Relaxed crystal structures

Li4Sr3Ge2N6 (Cm), relaxed in r2SCAN:
{"group": "Cm", "cell": {"a": 6.28, "b": 10.529, "c": 6, "beta": 91.47}, "sites": [["Li", "4b", 0, 0.164, 0], ["Li", "4b", 0.1796, 0.3129, 0.7826], ["Sr", "2a", 0.8201, 0, 0.4207], ["Sr", "4b", 0.3398, 0.1773, 0.3744], ["Ge", "2a", 0.1763, 0, 0.7596], ["Ge", "2a", 0.5349, 0, 0.0063], ["N", "2a", 0.2252, 0, 0.0769], ["N", "2a", 0.4825, 0, 0.6868], ["N", "4b", 0.0387, 0.15, 0.6598], ["N", "4b", 0.1651, 0.35, 0.1133]]}

LiSrAlN2 (P2/m), relaxed in HSEsol:
{"group": "P2/m", "cell": {"a": 6.048, "b": 3.332, "c": 6.095, "beta": 91.15}, "sites": [["Li", "2m", 0.3747, 0, 0.3385], ["Sr", "1a", 0, 0, 0], ["Sr", "1f", 0, 0.5, 0.5], ["Al", "2n", 0.386, 0.5, 0.8306], ["N", "2m", 0.2786, 0, 0.6864], ["N", "2n", 0.302, 0.5, 0.1391]]}

Li8Sr3Ca3Si4N12 (P1), relaxed in r2SCAN:
{"group": "P1", "cell": {"a": 6.16, "b": 10.363, "c": 5.784, "alpha": 89.95, "beta": 94.25, "gamma": 90.16}, "sites": [["Li", "1a", 0, 0.131, 0], ["Li", "1a", -0.0344, 0.8587, 0.0043], ["Li", "1a", 0.465, 0.5852, 0.0017], ["Li", "1a", 0.5093, 0.3167, 0.0283], ["Li", "1a", 0.2029, 0.2745, 0.7934], ["Li", "1a", 0.1173, 0.6643, 0.818], ["Li", "1a", 0.6322, 0.7717, 0.8131], ["Li", "1a", 0.6359, 0.1566, 0.7989], ["Ca", "1a", 0.8047, -0.029, 0.4612], ["Ca", "1a", 0.3045, 0.4648, 0.4622], ["Ca", "1a", 0.3362, 0.1453, 0.3657], ["Sr", "1a", 0.3337, 0.7852, 0.3722], ["Sr", "1a", 0.8348, 0.6473, 0.3677], ["Sr", "1a", 0.8457, 0.2839, 0.3937], ["Si", "1a", 0.1975, -0.0272, 0.7583], ["Si", "1a", 0.6931, 0.4634, 0.7649], ["Si", "1a", 0.5306, -0.0266, 0.0241], ["Si", "1a", 0.0361, 0.4572, 0.0211], ["N", "1a", 0.2404, -0.0246, 0.0693], ["N", "1a", 0.745, 0.4605, 0.0722], ["N", "1a", 0.4857, -0.0288, 0.7084], ["N", "1a", -0.0177, 0.4645, 0.7091], ["N", "1a", 0.0664, 0.112, 0.6507], ["N", "1a", 0.052, 0.8338, 0.6678], ["N", "1a", 0.5547, 0.6027, 0.6665], ["N", "1a", 0.544, 0.3244, 0.671], ["N", "1a", 0.1687, 0.3182, 0.1296], ["N", "1a", 0.1681, 0.5953, 0.1353], ["N", "1a", 0.6644, 0.8368, 0.1354], ["N", "1a", 0.6549, 0.1137, 0.1341]]}

Li2Sr3Mg2Al2N6 (Cm), relaxed in r2SCAN:
{"group": "Cm", "cell": {"a": 6.146, "b": 10.488, "c": 6.174, "beta": 91.03}, "sites": [["Mg", "4b", 0, 0.1735, 0.005], ["Li", "4b", 0.1722, 0.3336, 0.7618], ["Sr", "2a", 0.8283, 0, 0.4129], ["Sr", "4b", 0.3457, 0.1717, 0.4067], ["Al", "2a", 0.1781, 0, 0.7625], ["Al", "2a", 0.5195, 0, 0.0072], ["N", "2a", 0.2019, 0, 0.0797], ["N", "2a", 0.4841, 0, 0.6929], ["N", "4b", 0.0283, 0.1521, 0.6674], ["N", "4b", 0.1642, 0.3455, 0.1104]]}

Sr3Mg4Be2N6 (C2/m), relaxed in r2SCAN:
{"group": "C2/m", "cell": {"a": 6.018, "b": 10.518, "c": 6.166, "beta": 90.03}, "sites": [["Sr", "2a", 0, 0, 0], ["Sr", "4g", 0, 0.3369, 0], ["Mg", "8j", 0.1736, 0.1612, 0.3782], ["Be", "4i", 0.3551, 0, 0.6193], ["N", "4i", 0.3631, 0, 0.3102], ["N", "8j", 0.1755, 0.1574, 0.7186]]}

Li8Sr3Ca3Si4N12 (P2), relaxed in r2SCAN:
{"group": "P2", "cell": {"a": 5.971, "b": 9.604, "c": 6.074, "beta": 91.48}, "sites": [["Sr", "1a", 0, 0, 0], ["Sr", "1c", 0.5, 0.5089, 0], ["Sr", "1b", 0, 0.1968, 0.5], ["Ca", "1b", 0, 0.8145, 0.5], ["Ca", "1d", 0.5, 0.6966, 0.5], ["Ca", "1d", 0.5, 0.3163, 0.5], ["Li", "2e", 0.1427, 0.3281, 0.8779], ["Li", "2e", 0.1356, 0.6788, 0.8731], ["Li", "2e", 0.6385, 0.8266, 0.8737], ["Li", "2e", 0.6345, 0.179, 0.8756], ["Si", "2e", 0.3885, 0.0004, 0.668], ["Si", "2e", 0.8849, 0.5033, 0.6663], ["N", "2e", 0.3119, -0.0009, 0.3716], ["N", "2e", 0.8127, 0.4977, 0.3703], ["N", "2e", 0.2106, 0.3547, 0.2082], ["N", "2e", 0.1999, 0.658, 0.2199], ["N", "2e", 0.7023, 0.8473, 0.215], ["N", "2e", 0.6972, 0.1517, 0.2082]]}

Li8Sr3Ca3Si4N12 (P2), relaxed in r2SCAN:
{"group": "P2", "cell": {"a": 5.938, "b": 9.726, "c": 6.087, "beta": 89.11}, "sites": [["Ca", "1a", 0, 0, 0], ["Ca", "1c", 0.5, 0.4962, 0], ["Ca", "1b", 0, 0.1813, 0.5], ["Sr", "1b", 0, 0.8063, 0.5], ["Sr", "1d", 0.5, 0.6877, 0.5], ["Sr", "1d", 0.5, 0.3067, 0.5], ["Li", "2e", 0.135, 0.3224, 0.8752], ["Li", "2e", 0.1413, 0.673, 0.8787], ["Li", "2e", 0.6396, 0.8233, 0.88], ["Li", "2e", 0.6456, 0.174, 0.8791], ["Si", "2e", 0.3824, 0.0005, 0.6733], ["Si", "2e", 0.8852, 0.498, 0.674], ["N", "2e", 0.3154, 0.0017, 0.3753], ["N", "2e", 0.8155, 0.5035, 0.376], ["N", "2e", 0.2051, 0.3477, 0.2057], ["N", "2e", 0.2149, 0.6432, 0.1958], ["N", "2e", 0.7117, 0.8536, 0.1993], ["N", "2e", 0.7197, 0.1479, 0.2058]]}
